Relaxed structures: R-3m Ge4As2Te7(0001) on P-3m1 BaMg2As2(0001)

9 cells of Ge4As2Te7(0001) on 7 of BaMg2As2(0001), with [2-1-10] along [5-4-10]; the film is strained by −4.9% and −4.9% in the plane and +5.7% along its normal. The learned potential PET-MAD placed the film on the substrate, for up to three pairs of terminations. DFT then relaxed up to 6 Å on each side of the interface, with the rest of the substrate held and the rest of the film rigid, and the same atoms of each slab alone.

The interface (60 As, 21 Ba, 36 Ge, 42 Mg and 63 Te atoms), relaxed in r2SCAN+rVV10:
222
Lattice="-2.234 11.6083 0 -8.9361 -7.7389 0 0 0 60.48" pbc="T T F"
Mg -8.941 -2.578 7.44
Mg -4.473 -2.578 7.44
Mg -6.707 1.292 7.44
Mg -2.239 1.292 7.44
Mg -8.941 5.161 7.44
Mg -4.473 5.161 7.44
Mg -2.239 9.03 7.44
As -8.939 -5.159 8.017
As -6.705 -1.289 8.017
As -2.237 -1.289 8.017
As -8.939 2.58 8.017
As -4.471 2.58 8.017
As -6.705 6.449 8.017
As -2.237 6.449 8.017
Ba -8.934 -7.734 10.214
Ba -6.7 -3.865 10.214
Ba -8.934 0.005 10.214
Ba -4.466 0.005 10.214
Ba -6.7 3.874 10.214
Ba -2.232 3.874 10.214
Ba -4.466 7.744 10.214
As -8.936 -2.58 12.32
As -4.468 -2.58 12.32
As -6.702 1.29 12.32
As -2.234 1.29 12.32
As -8.936 5.159 12.32
As -4.468 5.159 12.32
As -2.234 9.029 12.32
Mg -8.936 -5.159 13.118
Mg -6.702 -1.29 13.118
Mg -2.234 -1.29 13.118
Mg -8.936 2.58 13.118
Mg -4.468 2.58 13.118
Mg -6.702 6.449 13.118
Mg -2.234 6.449 13.118
Mg -8.936 -2.58 15.016
Mg -4.468 -2.58 15.016
Mg -6.702 1.29 15.016
Mg -2.234 1.29 15.016
Mg -8.936 5.159 15.016
Mg -4.468 5.159 15.016
Mg -2.234 9.029 15.016
As -8.936 -5.159 15.814
As -6.702 -1.29 15.814
As -2.234 -1.29 15.814
As -8.936 2.58 15.814
As -4.468 2.58 15.814
As -6.702 6.449 15.814
As -2.234 6.449 15.814
Ba -6.702 -3.869 17.931
Ba -8.936 0 17.931
Ba -4.468 0 17.931
Ba 0 0 17.931
Ba -6.702 3.869 17.931
Ba -2.234 3.869 17.931
Ba -4.468 7.739 17.931
As -8.936 -2.58 20.049
As -4.468 -2.58 20.049
As -6.702 1.29 20.049
As -2.234 1.29 20.049
As -8.936 5.159 20.049
As -4.468 5.159 20.049
As -2.234 9.029 20.049
Mg -8.936 -5.159 20.847
Mg -6.702 -1.29 20.847
Mg -2.234 -1.29 20.847
Mg -8.936 2.58 20.847
Mg -4.468 2.58 20.847
Mg -6.702 6.449 20.847
Mg -2.234 6.449 20.847
Mg -8.936 -2.58 22.744
Mg -4.468 -2.58 22.744
Mg -6.702 1.29 22.744
Mg -2.234 1.29 22.744
Mg -8.936 5.159 22.744
Mg -4.468 5.159 22.744
Mg -2.234 9.029 22.744
As -8.936 -5.159 23.543
As -6.702 -1.29 23.543
As -2.234 -1.29 23.543
As -8.936 2.58 23.543
As -4.468 2.58 23.543
As -6.702 6.449 23.543
As -2.234 6.449 23.543
Ba -6.694 -3.865 25.661
Ba -8.941 0 25.671
Ba -4.468 -0.008 25.67
Ba -6.697 3.872 25.67
Ba -2.244 3.874 25.66
Ba -4.467 7.736 25.668
Ba -2.232 11.599 25.658
As -8.935 -2.586 27.783
As -6.701 1.287 27.796
As -2.232 1.292 27.779
As -8.942 5.159 27.788
As -2.241 9.019 27.85
As -4.455 -2.585 27.868
As -4.471 5.168 27.874
Mg -8.941 -5.16 28.434
Mg -6.722 -1.302 28.533
Mg -2.226 -1.275 28.511
Mg -8.932 2.597 28.518
Mg -4.45 2.561 28.521
Mg -6.718 6.437 28.519
Mg -2.22 6.443 28.526
Te -6.038 -2.608 31.182
Te -10.266 2.537 31.207
Te -3.663 3.668 31.209
Te -9.688 -1.327 31.287
Te -2.95 -0.16 31.301
Te -6.658 1.191 31.265
Te -7.317 5.068 31.303
Te -8.886 -5.26 31.371
Te -4.408 7.647 31.379
As -8.095 -3.069 32.894
As -5.254 -0.564 32.882
As -8.875 0.861 32.903
As -2.212 2.079 32.865
As -5.802 3.298 32.901
As -9.582 4.584 32.872
As -2.837 6.067 32.993
As -6.574 7.109 32.973
As -3.81 9.806 32.986
Te -6.654 -4.803 34.925
Te -3.662 -2.241 34.881
Te -7.396 -0.963 34.886
Te -0.667 0.318 34.934
Te -4.424 1.611 34.899
Te -8.139 2.906 34.892
Te -1.465 4.181 34.927
Te -5.188 5.492 34.885
Te -2.178 8.054 34.891
Ge -8.876 -5.256 36.601
Ge -5.898 -2.676 36.601
Ge -9.621 -1.386 36.601
Ge -2.919 -0.096 36.601
Ge -6.642 1.194 36.601
Ge -10.366 2.483 36.601
Ge -3.663 3.773 36.601
Ge -7.387 5.063 36.601
Ge -4.408 7.643 36.601
Te -8.142 -3.1 38.598
Te -5.163 -0.52 38.598
Te -8.887 0.77 38.598
Te -2.185 2.06 38.598
Te -5.908 3.349 38.598
Te -9.631 4.639 38.598
Te -2.929 5.929 38.598
Te -6.653 7.219 38.598
Te -3.674 9.799 38.598
Ge -6.643 -4.824 40.29
Ge -3.664 -2.244 40.29
Ge -7.387 -0.954 40.29
Ge -0.685 0.335 40.29
Ge -4.409 1.625 40.29
Ge -8.132 2.915 40.29
Ge -1.43 4.205 40.29
Ge -5.153 5.495 40.29
Ge -2.175 8.074 40.29
Te -8.89 -5.245 42.289
Te -5.911 -2.666 42.289
Te -9.635 -1.376 42.289
Te -2.933 -0.086 42.289
Te -6.656 1.204 42.289
Te -10.379 2.493 42.289
Te -3.677 3.783 42.289
Te -7.401 5.073 42.289
Te -4.422 7.653 42.289
Ge -8.13 -3.102 44.009
Ge -5.152 -0.523 44.009
Ge -8.875 0.767 44.009
Ge -2.173 2.057 44.009
Ge -5.896 3.347 44.009
Ge -9.62 4.637 44.009
Ge -2.918 5.927 44.009
Ge -6.641 7.216 44.009
Ge -3.662 9.796 44.009
Te -6.658 -4.814 45.92
Te -3.679 -2.234 45.92
Te -7.402 -0.944 45.92
Te -0.7 0.346 45.92
Te -4.424 1.635 45.92
Te -8.147 2.925 45.92
Te -1.445 4.215 45.92
Te -5.168 5.505 45.92
Te -2.19 8.084 45.92
Ge -8.873 -5.251 47.691
Ge -5.894 -2.671 47.691
Ge -9.618 -1.382 47.691
Ge -2.916 -0.092 47.691
Ge -6.639 1.198 47.691
Ge -10.363 2.488 47.691
Ge -3.66 3.778 47.691
Ge -7.384 5.067 47.691
Ge -4.405 7.647 47.691
Te -8.143 -3.092 49.502
Te -5.165 -0.512 49.502
Te -8.888 0.778 49.502
Te -2.186 2.067 49.502
Te -5.91 3.357 49.502
Te -9.633 4.647 49.502
Te -2.931 5.937 49.502
Te -6.654 7.227 49.502
Te -3.675 9.806 49.502
As -6.638 -4.816 51.365
As -3.66 -2.236 51.365
As -7.383 -0.947 51.365
As -0.681 0.343 51.365
As -4.404 1.633 51.365
As -8.128 2.923 51.365
As -1.426 4.213 51.365
As -5.149 5.503 51.365
As -2.17 8.082 51.365
Te -8.888 -5.242 53.016
Te -5.91 -2.662 53.016
Te -9.633 -1.373 53.016
Te -2.931 -0.083 53.016
Te -6.654 1.207 53.016
Te -10.378 2.497 53.016
Te -3.676 3.787 53.016
Te -7.399 5.076 53.016
Te -4.42 7.656 53.016

The strained slab of R-3m Ge4As2Te7(0001) alone (18 As, 36 Ge and 63 Te atoms), relaxed in r2SCAN+rVV10:
117
Lattice="-2.234 11.6083 0 -8.9361 -7.7389 0 0 0 35.84" pbc="T T F"
Te -8.885 -5.252 7.087
Te -5.907 -2.672 7.087
Te -9.63 -1.382 7.087
Te -2.928 -0.092 7.087
Te -6.651 1.198 7.087
Te -10.375 2.487 7.087
Te -3.673 3.777 7.087
Te -7.396 5.067 7.087
Te -4.417 7.646 7.087
As -8.127 -3.11 8.68
As -5.148 -0.531 8.68
As -8.872 0.759 8.68
As -2.17 2.049 8.68
As -5.893 3.339 8.68
As -9.616 4.629 8.68
As -2.914 5.918 8.68
As -6.638 7.208 8.68
As -3.659 9.788 8.68
Te -6.654 -4.833 10.644
Te -3.675 -2.253 10.644
Te -7.398 -0.964 10.644
Te -0.696 0.326 10.644
Te -4.42 1.616 10.644
Te -8.143 2.906 10.644
Te -1.441 4.196 10.644
Te -5.164 5.485 10.644
Te -2.186 8.065 10.644
Ge -8.878 -5.263 12.349
Ge -5.899 -2.683 12.349
Ge -9.623 -1.393 12.349
Ge -2.921 -0.103 12.349
Ge -6.644 1.186 12.349
Ge -10.367 2.476 12.349
Ge -3.665 3.766 12.349
Ge -7.388 5.056 12.349
Ge -4.41 7.635 12.349
Te -8.143 -3.107 14.346
Te -5.165 -0.527 14.346
Te -8.888 0.763 14.346
Te -2.186 2.052 14.346
Te -5.91 3.342 14.346
Te -9.633 4.632 14.346
Te -2.931 5.922 14.346
Te -6.654 7.212 14.346
Te -3.675 9.791 14.346
Ge -6.644 -4.831 16.038
Ge -3.666 -2.251 16.038
Ge -7.389 -0.962 16.038
Ge -0.687 0.328 16.038
Ge -4.41 1.618 16.038
Ge -8.134 2.908 16.038
Ge -1.432 4.198 16.038
Ge -5.155 5.487 16.038
Ge -2.176 8.067 16.038
Te -8.892 -5.253 18.037
Te -5.913 -2.673 18.037
Te -9.636 -1.383 18.037
Te -2.934 -0.093 18.037
Te -6.657 1.196 18.037
Te -10.381 2.486 18.037
Te -3.679 3.776 18.037
Te -7.402 5.066 18.037
Te -4.423 7.645 18.037
Ge -8.132 -3.109 19.757
Ge -5.153 -0.53 19.757
Ge -8.877 0.76 19.757
Ge -2.175 2.05 19.757
Ge -5.898 3.34 19.757
Ge -9.621 4.629 19.757
Ge -2.919 5.919 19.757
Ge -6.643 7.209 19.757
Ge -3.664 9.789 19.757
Te -6.659 -4.821 21.668
Te -3.68 -2.241 21.668
Te -7.404 -0.951 21.668
Te -0.702 0.338 21.668
Te -4.425 1.628 21.668
Te -8.149 2.918 21.668
Te -1.446 4.208 21.668
Te -5.17 5.498 21.668
Te -2.191 8.077 21.668
Ge -8.875 -5.258 23.438
Ge -5.896 -2.679 23.438
Ge -9.62 -1.389 23.438
Ge -2.917 -0.099 23.438
Ge -6.641 1.191 23.438
Ge -10.364 2.481 23.438
Ge -3.662 3.771 23.438
Ge -7.385 5.06 23.438
Ge -4.407 7.64 23.438
Te -8.145 -3.099 25.25
Te -5.166 -0.519 25.25
Te -8.89 0.77 25.25
Te -2.188 2.06 25.25
Te -5.911 3.35 25.25
Te -9.634 4.64 25.25
Te -2.932 5.93 25.25
Te -6.656 7.22 25.25
Te -3.677 9.799 25.25
As -6.64 -4.823 27.113
As -3.661 -2.244 27.113
As -7.385 -0.954 27.113
As -0.683 0.336 27.113
As -4.406 1.626 27.113
As -8.129 2.916 27.113
As -1.427 4.205 27.113
As -5.151 5.495 27.113
As -2.172 8.075 27.113
Te -8.89 -5.249 28.764
Te -5.911 -2.67 28.764
Te -9.635 -1.38 28.764
Te -2.933 -0.09 28.764
Te -6.656 1.2 28.764
Te -10.379 2.49 28.764
Te -3.677 3.78 28.764
Te -7.401 5.069 28.764
Te -4.422 7.649 28.764
